Relaxed point defects in TiIrO4 (Cmmm)

Each is one defect in a periodic cell, named by the atoms that it adds and removes. Nearby atoms may have rearranged, and its site needn't be the most stable one. Unless it was free, the lattice is the bulk crystal's, which may come from another functional.

One interstitial He atom (HeIr8O32Ti8, net moment 3.3 μB), relaxed in r2SCAN with the lattice free:
49
Lattice="-12.895 0.1051 0 -19.3425 0.1577 -6.1318 -19.2897 -6.31 0" pbc="T T T"
O -41.796 -4.872 -6.104
O -35.35 -4.93 -6.111
O -38.717 -4.167 -6.111
O -45.166 -4.12 -6.104
O -25.762 -1.762 -6.104
O -32.208 -1.711 -6.114
O -35.464 -0.971 -6.114
O -29.015 -1.025 -6.104
Ir -35.452 -6.174 -4.576
O -43.84 -6.064 -4.599
O -37.417 -6.111 -4.618
O -36.65 -2.986 -4.618
Ir -32.209 -2.967 -4.58
O -30.227 -3.033 -4.599
Ir -25.72 -3.028 -4.576
Ir -22.568 0.18 -4.58
O -27.726 -2.984 -4.534
O -34.185 -2.926 -4.545
O -20.593 0.139 -4.545
O -27.051 0.197 -4.534
Ti -32.091 -6.17 -3.109
Ti -29.081 -3.032 -3.109
Ti -22.593 -3.047 -3.105
Ti -19.29 0.154 -3.105
O -28.983 -4.971 -3.043
O -35.466 -4.917 -3.041
O -25.707 -4.285 -3.041
O -32.189 -4.231 -3.043
O -25.481 -1.799 -3.043
O -19.263 -1.817 -3.044
He -14.494 -1.499 -2.986
O -22.619 -1.075 -3.044
O -16.402 -1.093 -3.043
Ir -35.465 -6.172 -1.511
O -30.963 -6.173 -1.482
O -24.537 -6.22 -1.459
O -23.74 -3.088 -1.459
Ir -19.299 -3.071 -1.511
O -17.314 -3.134 -1.482
O -14.81 -3.103 -1.522
Ir -25.707 -3.03 -1.511
O -21.274 -3.03 -1.533
O -7.713 0.032 -1.533
O -14.178 0.106 -1.522
Ir -9.688 0.074 -1.511
Ti -32.279 -6.203 -0.05
Ti -15.998 -3.104 -0.05
Ti -22.437 -3.05 -0.027
Ti -6.55 0.053 -0.027

One interstitial Ni atom (Ir12NiO48Ti12, net moment 1.8 μB), relaxed in r2SCAN with the lattice free:
73
Lattice="-6.4168 -6.4303 0 -6.5263 6.5401 0 0 0 -9.1981" pbc="T T T"
Ti -9.411 -3.017 -9.186
Ti -6.736 -0.097 -9.186
Ti -0.002 0.002 -9.158
Ti -9.727 3.314 -9.158
O -5.226 0.166 -7.779
O -4.504 3.15 -7.779
Ir -6.415 -3.202 -7.656
O -4.448 -3.238 -7.696
Ir -3.177 -0.009 -7.663
O -11.698 0.123 -7.696
Ir -9.731 0.088 -7.656
Ir -6.553 3.325 -7.663
O -8.405 -3.115 -7.614
O -7.742 0.001 -7.614
O -1.22 -0.045 -7.646
O -8.51 3.36 -7.646
O -6.443 -4.456 -6.128
Ti -3.222 -3.228 -6.083
O -6.389 -1.908 -6.146
O -3.277 -1.251 -6.133
O -9.757 -1.206 -6.146
Ti -12.924 0.114 -6.083
Ti -6.435 0.071 -6.099
O -9.703 1.341 -6.128
O -3.197 1.278 -6.147
O -6.533 2.038 -6.147
Ti -3.295 3.245 -6.099
O -6.453 4.566 -6.133
Ir -6.451 -3.18 -4.607
O -4.473 -3.232 -4.612
O -8.451 -3.149 -4.614
O -7.695 0.035 -4.614
Ir -3.213 0.015 -4.609
O -1.236 -0.028 -4.618
O -11.674 0.118 -4.612
Ir -9.696 0.065 -4.607
O -5.202 0.093 -4.606
O -4.527 3.223 -4.606
O -8.494 3.344 -4.618
Ir -6.517 3.301 -4.609
O -6.447 -4.455 -3.091
O -6.395 -1.907 -3.07
O -3.27 -1.251 -3.09
O -9.752 -1.207 -3.07
Ti -6.415 0.07 -3.07
O -9.699 1.341 -3.091
O -3.188 1.279 -3.075
O -6.541 2.037 -3.075
Ti -3.315 3.246 -3.07
O -6.459 4.567 -3.09
Ti -3.247 -3.229 -3.04
Ti -12.9 0.114 -3.04
Ir -6.426 -3.202 -1.556
O -8.416 -3.117 -1.593
O -7.73 0.002 -1.593
Ir -3.164 -0.009 -1.558
O -1.212 -0.044 -1.58
Ir -9.721 0.088 -1.556
Ir -6.565 3.325 -1.558
O -8.518 3.36 -1.58
O -4.454 -3.239 -1.532
O -11.692 0.124 -1.532
O -5.216 0.167 -1.46
O -4.514 3.149 -1.46
O -6.459 -4.457 -0.01
O -6.468 -1.942 -0.008
O -3.187 -1.25 -0.014
O -9.678 -1.172 -0.008
O -9.687 1.342 -0.01
O -2.995 1.292 -0.011
Ni -4.865 1.658 -0.018
O -6.735 2.024 -0.011
O -6.543 4.566 -0.014

One interstitial C atom (CIr12O48Ti12, net moment 1.5 μB), relaxed in r2SCAN with the lattice free:
73
Lattice="-6.4952 -6.4896 0 -6.4506 6.4449 0 0 0 -9.2503" pbc="T T T"
Ti -9.682 -3.266 -9.17
Ti -0.045 0.011 -9.17
Ti -6.74 0.167 -9.109
Ti -9.437 3.023 -9.109
O -8.415 -3.224 -7.753
O -1.312 -0.031 -7.753
Ir -6.4 -3.27 -7.72
O -4.416 -3.31 -7.742
Ir -9.774 -0.051 -7.689
O -11.741 -0.037 -7.745
Ir -3.327 0.015 -7.72
O -5.311 0.055 -7.742
Ir -6.403 3.241 -7.689
O -4.437 3.227 -7.745
O -7.778 -0.025 -7.632
O -8.4 3.215 -7.632
O -6.499 -4.51 -6.205
O -6.395 -1.99 -6.182
O -9.775 -1.296 -6.154
O -3.332 -1.265 -6.182
O -9.784 1.239 -6.167
O -3.228 1.255 -6.205
O -6.393 1.951 -6.167
O -6.403 4.486 -6.154
Ti -9.696 -3.247 -6.119
Ti -3.393 -3.243 -6.136
Ti -6.334 -0.012 -6.136
Ti -0.031 -0.008 -6.119
O -8.467 -3.254 -4.685
O -7.749 -0.013 -4.672
O -1.26 -0.001 -4.685
O -8.429 3.203 -4.672
Ir -6.51 -3.254 -4.649
O -4.491 -3.228 -4.559
O -11.722 -0.01 -4.642
Ir -9.751 -0.015 -4.628
O -5.236 -0.027 -4.559
Ir -3.217 -0.001 -4.649
Ir -6.426 3.205 -4.628
O -4.455 3.2 -4.642
Ti -6.651 -0.04 -3.202
Ti -9.527 3.23 -3.202
O -6.561 -4.509 -3.115
O -6.61 -1.994 -3.113
O -9.719 -1.289 -3.103
O -3.117 -1.261 -3.113
O -9.698 1.274 -3.065
O -3.166 1.254 -3.115
O -6.48 1.916 -3.065
O -6.459 4.479 -3.103
Ti -12.888 -0.047 -3.025
Ti -3.29 3.237 -3.025
O -8.542 -3.317 -1.572
Ir -6.592 -3.273 -1.586
O -11.675 -0.031 -1.575
Ir -9.707 -0.044 -1.556
Ir -3.135 0.018 -1.586
O -1.185 0.062 -1.572
Ir -6.47 3.234 -1.556
O -4.503 3.221 -1.575
O -7.669 -0.03 -1.519
O -8.508 3.22 -1.519
O -4.609 -2.807 -1.43
O -5.118 -0.448 -1.43
C -4.863 -1.628 -0.743
O -6.096 -1.871 -0.054
O -3.631 -1.384 -0.054
O -6.471 -4.499 -0.029
O -9.713 -1.296 -0.01
O -9.678 1.213 -0.004
O -3.256 1.244 -0.029
O -6.5 1.977 -0.004
O -6.465 4.486 -0.01

One interstitial B atom (BIr12O48Ti12, net moment 0.2 μB), relaxed in r2SCAN with the lattice free:
73
Lattice="-6.4835 -6.4876 -0.0002 -6.442 6.446 -0.0012 -0.0009 0.0007 -9.2322" pbc="T T T"
Ti -3.291 -3.244 -9.18
Ti -6.44 -0.012 -9.181
Ti -12.714 -0.186 -9.133
Ti -3.464 3.369 -9.135
O -4.555 -3.282 -7.758
O -5.181 0.018 -7.757
O -8.54 -3.213 -7.721
Ir -6.558 -3.236 -7.72
O -11.65 -0.034 -7.653
Ir -9.656 -0.016 -7.691
O -7.69 -0.019 -7.732
Ir -3.177 -0.025 -7.72
O -1.195 -0.049 -7.721
O -8.486 3.201 -7.733
Ir -6.52 3.201 -7.691
O -4.525 3.217 -7.652
O -6.554 -4.51 -6.182
O -6.474 -1.987 -6.203
O -9.658 -1.297 -6.166
O -3.262 -1.277 -6.203
O -9.669 1.231 -6.159
O -3.183 1.247 -6.181
O -6.506 1.952 -6.159
O -6.517 4.482 -6.167
Ti -9.606 -3.265 -6.138
Ti -3.273 -3.256 -6.127
Ti -6.463 0 -6.127
Ti -0.131 0.004 -6.135
O -4.506 -3.251 -4.675
Ir -6.464 -3.239 -4.653
O -7.711 -0.036 -4.651
O -5.231 -0.014 -4.676
Ir -3.272 -0.022 -4.652
O -8.465 3.219 -4.651
O -8.468 -3.274 -4.585
O -11.684 -0.043 -4.638
Ir -9.684 -0.043 -4.63
O -1.266 0.011 -4.583
Ir -6.492 3.228 -4.63
O -4.492 3.227 -4.637
Ti -12.825 -0.017 -3.163
Ti -3.351 3.199 -3.164
O -6.389 -4.497 -3.119
O -6.427 -1.982 -3.124
O -9.703 -1.327 -3.073
O -3.308 -1.281 -3.124
O -9.702 1.225 -3.106
O -3.345 1.236 -3.118
O -6.473 1.958 -3.106
O -6.473 4.512 -3.074
Ti -6.513 -0.002 -3.042
Ti -9.659 3.192 -3.044
Ir -6.414 -3.221 -1.594
O -4.457 -3.209 -1.573
O -5.278 -0.055 -1.573
Ir -9.696 -0.021 -1.564
O -7.733 -0.02 -1.581
Ir -3.317 -0.04 -1.593
O -8.443 3.203 -1.582
Ir -6.478 3.206 -1.564
O -8.406 -3.615 -1.478
O -11.72 -0.036 -1.536
O -1.325 0.353 -1.478
O -4.455 3.218 -1.535
B -1.623 1.614 -0.766
O -6.805 -4.591 -0.059
O -2.923 1.331 -0.057
O -6.507 -2.002 -0.039
O -9.718 -1.285 -0.02
O -3.226 -1.262 -0.039
O -9.694 1.228 -0.022
O -6.479 1.954 -0.022
O -6.456 4.467 -0.02

One interstitial F atom (FIr12O48Ti12, net moment 5.1 μB), relaxed in r2SCAN with the lattice free:
73
Lattice="-6.3386 -6.3639 0 -6.5243 6.5495 0 0 0 -9.2164" pbc="T T T"
Ti -3.218 -3.209 -9.162
Ti -12.809 0.192 -9.162
O -4.459 -3.202 -7.72
O -8.417 -3.095 -7.71
Ir -6.44 -3.123 -7.715
O -1.161 -0.075 -7.662
Ir -3.12 0.001 -7.688
Ir -9.587 0.106 -7.715
O -7.609 0.079 -7.71
O -11.568 0.185 -7.72
Ir -6.568 3.347 -7.688
O -8.527 3.422 -7.662
O -5.129 -0.011 -7.626
O -4.559 3.359 -7.626
O -6.432 -4.393 -6.182
O -6.424 -1.902 -6.158
O -9.603 -1.114 -6.158
Ti -6.417 0.072 -6.189
O -3.163 1.27 -6.168
O -9.595 1.377 -6.182
O -6.526 2.077 -6.168
Ti -3.272 3.275 -6.189
O -3.249 -1.23 -6.143
Ti -12.843 0.186 -6.078
Ti -9.708 3.347 -6.078
O -6.44 4.577 -6.143
O -4.455 -3.224 -4.64
O -8.391 -3.091 -4.63
Ir -6.431 -3.15 -4.629
Ir -3.206 0.033 -4.628
O -1.218 -0.03 -4.636
Ir -9.596 0.133 -4.629
O -7.636 0.075 -4.63
O -5.174 0.107 -4.629
O -11.572 0.208 -4.64
O -4.515 3.24 -4.629
Ir -6.482 3.315 -4.628
O -8.471 3.377 -4.636
O -6.428 -4.395 -3.085
O -6.427 -1.904 -3.099
O -3.254 -1.231 -3.121
O -9.6 -1.113 -3.099
Ti -6.41 0.071 -3.075
O -3.164 1.269 -3.085
O -9.599 1.378 -3.085
O -6.525 2.078 -3.085
Ti -3.278 3.276 -3.075
O -6.435 4.578 -3.121
Ti -3.235 -3.201 -3.031
Ti -12.792 0.184 -3.031
O -4.463 -3.202 -1.554
O -8.42 -3.097 -1.551
O -1.164 -0.072 -1.608
O -5.129 -0.019 -1.635
Ir -3.118 -0.001 -1.568
O -7.607 0.081 -1.551
O -11.564 0.185 -1.554
Ir -6.571 3.348 -1.568
O -8.525 3.42 -1.608
O -4.559 3.367 -1.635
Ir -6.446 -3.124 -1.543
Ir -9.581 0.108 -1.543
O -6.412 -4.381 -0.024
O -6.403 -1.874 -0.021
O -3.152 -1.237 -0.024
O -9.624 -1.142 -0.021
Ti -6.254 0.324 -0.025
O -2.703 1.217 -0.019
O -9.615 1.365 -0.024
F -4.844 1.674 -0.033
O -6.986 2.13 -0.019
Ti -3.434 3.024 -0.025
O -6.537 4.584 -0.024

One interstitial H atom (HIr12O48Ti12, net moment 0.1 μB), relaxed in r2SCAN with the lattice free:
73
Lattice="-6.4864 -6.4796 -0.0011 -6.4182 6.4114 -0.0007 -0.0013 -0.0003 -9.223" pbc="T T T"
O -6.445 -4.492 -9.203
O -6.512 -1.979 -9.208
O -6.422 1.929 -9.217
O -6.427 4.454 -9.203
Ti -9.675 -3.258 -9.131
Ti -6.598 0.001 -9.125
Ti -9.624 3.19 -9.119
O -8.433 -3.265 -7.676
Ir -6.455 -3.24 -7.668
O -4.476 -3.2 -7.701
O -11.653 -0.06 -7.683
Ir -9.688 -0.033 -7.69
O -5.2 -0.035 -7.715
Ir -3.203 0.001 -7.697
O -1.231 0.029 -7.673
O -8.395 3.168 -7.674
Ir -6.414 3.201 -7.666
O -4.439 3.223 -7.696
O -7.699 -0.004 -7.639
Ti -6.488 -6.469 -6.214
O -9.691 -1.29 -6.16
O -3.211 -1.253 -6.16
Ti -6.309 -0.024 -6.153
O -9.712 1.226 -6.16
O -3.24 1.254 -6.16
O -6.433 -4.492 -6.13
Ti -9.686 -3.256 -6.059
Ti -3.242 -3.224 -6.051
O -6.441 -1.979 -6.134
O -6.381 1.942 -6.132
O -6.423 4.457 -6.128
O -7.701 -0.004 -4.656
O -8.435 -3.265 -4.624
Ir -6.459 -3.24 -4.596
O -4.479 -3.2 -4.597
O -11.652 -0.06 -4.6
Ir -9.691 -0.033 -4.627
O -5.201 -0.036 -4.58
Ir -3.205 0.001 -4.619
O -1.232 0.029 -4.611
O -8.4 3.168 -4.621
Ir -6.419 3.2 -4.593
O -4.441 3.224 -4.6
Ti -6.593 0 -3.178
Ti -6.47 -6.463 -3.145
O -6.453 -4.492 -3.059
O -6.517 -1.978 -3.061
O -9.654 -1.288 -3.088
O -3.142 -1.255 -3.086
O -9.672 1.223 -3.087
O -3.198 1.251 -3.084
O -6.433 4.453 -3.055
Ti -9.693 -3.257 -2.988
O -6.422 1.928 -3.047
Ti -9.634 3.189 -2.987
O -8.45 -3.276 -1.538
Ir -6.48 -3.246 -1.521
O -4.487 -3.151 -1.543
H -5.118 -1.206 -1.534
O -5.146 -0.228 -1.537
O -11.626 -0.062 -1.534
Ir -9.658 -0.034 -1.547
O -7.657 -0.002 -1.536
Ir -3.12 0.004 -1.546
O -1.176 0.053 -1.529
O -8.401 3.168 -1.536
Ir -6.42 3.202 -1.519
O -4.445 3.222 -1.536
Ti -12.85 -0.052 -0.06
O -9.65 -1.287 -0.009
O -3.138 -1.255 -0.011
O -9.669 1.223 -0.012
O -3.193 1.251 -0.012

One interstitial P atom (Ir12O48PTi12, net moment 1.4 μB), relaxed in r2SCAN with the lattice free:
73
Lattice="-6.5573 -6.6213 -0.0011 -6.3809 6.4446 0.0002 -0.0006 -0.0009 -9.2273" pbc="T T T"
O -6.487 -4.579 -9.221
Ti -9.766 -3.246 -9.16
O -6.515 -2.059 -9.222
O -9.661 1.132 -9.226
O -6.418 4.543 -9.219
Ti -12.744 -0.13 -9.143
Ti -9.697 2.979 -9.089
O -3.391 -1.465 -8.889
O -8.515 -3.351 -7.726
Ir -6.539 -3.32 -7.683
Ir -9.655 -0.127 -7.675
O -7.68 -0.065 -7.697
O -5.212 0.01 -7.69
Ir -3.216 -0.004 -7.684
O -1.218 0.039 -7.727
O -8.414 3.099 -7.672
Ir -6.422 3.222 -7.69
O -4.442 3.252 -7.732
O -4.555 -3.402 -7.636
O -11.655 -0.134 -7.649
O -6.591 -4.603 -6.154
O -6.526 -2.052 -6.152
O -9.661 -1.403 -6.165
O -3.252 -1.249 -6.161
Ti -6.407 -0.023 -6.174
Ti -0.116 0.049 -6.159
O -9.636 1.153 -6.162
O -3.172 1.308 -6.165
O -6.406 1.947 -6.153
Ti -9.636 3.115 -6.155
O -6.43 4.484 -6.153
Ti -9.727 -3.366 -6.077
O -4.555 -3.401 -4.677
O -11.655 -0.133 -4.67
O -8.516 -3.351 -4.601
Ir -6.54 -3.319 -4.623
Ir -9.655 -0.124 -4.649
O -7.682 -0.063 -4.612
O -5.212 0.011 -4.619
Ir -3.216 -0.004 -4.636
O -1.218 0.039 -4.59
O -8.412 3.099 -4.64
Ir -6.421 3.223 -4.616
O -4.435 3.249 -4.6
O -3.389 -1.464 -3.428
Ti -12.745 -0.128 -3.177
Ti -9.699 2.982 -3.221
O -6.484 -4.579 -3.09
O -6.511 -2.058 -3.082
O -9.696 -1.366 -3.094
Ti -6.49 -0.017 -3.113
O -9.664 1.134 -3.095
O -6.471 1.966 -3.053
O -6.416 4.545 -3.088
Ti -9.794 -3.234 -3.007
O -3.086 1.281 -2.88
O -8.522 -3.305 -1.56
O -4.474 3.296 -1.555
O -4.552 -3.365 -1.541
Ir -6.54 -3.318 -1.54
Ir -3.642 -1.37 -1.544
O -11.677 -0.15 -1.545
O -5.238 -0.203 -1.539
Ir -9.675 -0.12 -1.547
O -7.693 -0.042 -1.543
O -1.154 0.305 -1.544
P -2.666 0.563 -1.547
Ir -6.471 3.288 -1.539
O -8.532 3.434 -1.542
O -3.086 1.288 -0.218
O -9.69 -1.371 -0.006
Ti -6.498 -0.015 -0.007
O -6.472 1.966 -0.026

One interstitial Zn atom (Ir12O48Ti12Zn, net moment 1 μB), relaxed in r2SCAN with the lattice free:
73
Lattice="-6.4433 -6.4254 0.0024 -6.5424 6.5247 0.0067 0.0064 -0.0031 -9.2176" pbc="T T T"
O -3.243 1.303 -9.197
O -6.451 2.029 -9.207
Ti -9.703 3.339 -9.201
Ti -6.487 0.037 -9.126
Ti -0.023 0.012 -9.118
Ir -6.435 -3.186 -7.699
O -4.451 -3.239 -7.692
O -8.428 -3.115 -7.689
O -7.744 0.031 -7.704
Ir -3.248 0.036 -7.676
O -1.24 -0.023 -7.688
O -11.722 0.15 -7.679
Ir -9.73 0.085 -7.684
O -5.223 0.063 -7.694
O -8.475 3.344 -7.687
Ir -6.463 3.303 -7.697
O -4.49 3.264 -7.686
O -6.492 -4.457 -6.172
Ti -9.675 -3.131 -6.222
O -6.391 -1.921 -6.171
O -9.694 1.325 -6.159
O -3.225 1.298 -6.151
O -6.447 2.016 -6.191
Ti -9.725 3.343 -6.161
O -6.389 4.573 -6.154
O -9.774 -1.181 -6.147
O -3.292 -1.231 -6.136
Ti -12.895 0.13 -6.089
Ti -6.443 0.052 -6.071
O -8.387 3.335 -4.835
O -8.478 -3.088 -4.651
O -1.258 -0.053 -4.666
O -7.724 0.03 -4.657
Ir -6.444 3.265 -4.658
O -4.477 -3.349 -4.588
Ir -6.516 -3.179 -4.639
Ir -9.689 0.091 -4.624
O -5.233 0.088 -4.603
Ir -3.261 0.059 -4.609
O -4.481 3.266 -4.586
O -11.736 0.319 -4.488
O -6.782 -4.491 -3.089
Ti -4.848 -4.449 -3.059
Ti -9.692 -3.132 -3.135
O -6.508 -1.909 -3.093
O -9.717 -1.141 -3.076
O -3.249 -1.142 -3.073
O -3.229 1.321 -3.065
O -9.577 1.411 -3.078
O -6.523 2.034 -3.096
Zn -9.105 3.577 -3.085
O -6.549 4.525 -3.088
Ti -0.26 -0.17 -3.031
Ti -6.511 0.041 -2.987
O -11.741 0.348 -1.74
O -4.488 -3.326 -1.579
O -5.25 0.094 -1.569
O -4.482 3.268 -1.576
Ir -6.526 -3.175 -1.539
O -8.485 -3.083 -1.501
O -1.286 -0.052 -1.479
O -7.739 0.037 -1.516
Ir -9.712 0.097 -1.531
Ir -3.286 0.061 -1.526
Ir -6.452 3.27 -1.517
O -8.4 3.345 -1.329
Ti -9.728 -3.136 -0.052
O -6.513 -4.443 -0.008
O -6.407 -1.909 -0.019
O -9.806 -1.162 -0.002
O -3.304 -1.221 -0.007
O -9.716 1.336 0.005
O -6.408 4.588 -0.025

One interstitial N atom (Ir12NO48Ti12, net moment 4 μB), relaxed in r2SCAN with the lattice free:
73
Lattice="-6.5034 -6.4168 0.0382 -6.5035 6.4167 0.0383 0.0542 0 -9.2894" pbc="T T T"
Ti -3.201 -3.179 -9.156
O -6.619 -1.96 -9.237
Ti -6.999 -0.002 -9.203
O -6.619 1.957 -9.237
Ti -3.201 3.175 -9.156
O -4.482 -3.179 -7.793
Ir -3.176 -0.002 -7.807
O -1.19 -0.002 -7.784
O -4.482 3.176 -7.793
O -8.458 -3.217 -7.682
Ir -6.474 -3.209 -7.705
O -11.717 -0.002 -7.716
Ir -9.76 -0.002 -7.703
O -8.458 3.213 -7.682
Ir -6.474 3.206 -7.705
O -5.153 -0.002 -7.559
O -7.795 -0.002 -7.53
O -3.177 -1.246 -6.261
Ti 0.023 -0.002 -6.334
O -3.177 1.243 -6.261
O -6.432 -4.456 -6.159
O -6.448 -1.979 -6.156
O -9.796 -1.253 -6.171
Ti -6.335 -0.002 -6.232
O -9.796 1.25 -6.171
O -6.448 1.975 -6.156
O -6.432 4.452 -6.159
Ti -9.702 -3.208 -6.025
Ti -9.702 3.205 -6.025
O -8.443 -3.187 -4.652
O -4.475 -3.183 -4.651
O -7.766 -0.002 -4.65
Ir -3.154 -0.002 -4.734
O -1.181 -0.002 -4.705
O -8.443 3.183 -4.652
O -4.475 3.18 -4.651
Ir -6.457 -3.206 -4.614
O -11.713 -0.002 -4.592
Ir -9.758 -0.002 -4.634
O -5.172 -0.002 -4.63
Ir -6.457 3.202 -4.614
Ti -6.544 -0.002 -3.297
O -3.07 -1.27 -3.216
O -3.07 1.266 -3.216
O -6.45 -4.436 -3.059
O -6.495 -1.945 -3.062
O -9.752 -1.25 -3.096
Ti -12.95 -0.002 -3.142
O -9.752 1.246 -3.096
O -6.495 1.942 -3.062
O -6.451 4.433 -3.059
Ti -3.249 -3.196 -2.967
Ti -3.249 3.192 -2.967
N -4.905 -0.002 -1.785
Ir -3.07 -0.002 -1.675
O -8.487 -3.202 -1.551
O -4.511 -3.158 -1.555
O -7.724 -0.002 -1.626
O -1.069 -0.002 -1.604
O -8.487 3.199 -1.551
O -4.511 3.155 -1.555
Ir -6.511 -3.19 -1.512
O -11.675 -0.002 -1.489
Ir -9.732 -0.002 -1.55
Ir -6.511 3.187 -1.512
O -5.316 -0.002 -0.614
O -3.139 -1.248 -0.084
O -3.139 1.244 -0.084
O -6.512 -4.439 0.027
O -9.696 -1.252 0.015
Ti -12.937 -0.002 -0.048
O -9.696 1.248 0.015
O -6.512 4.435 0.027
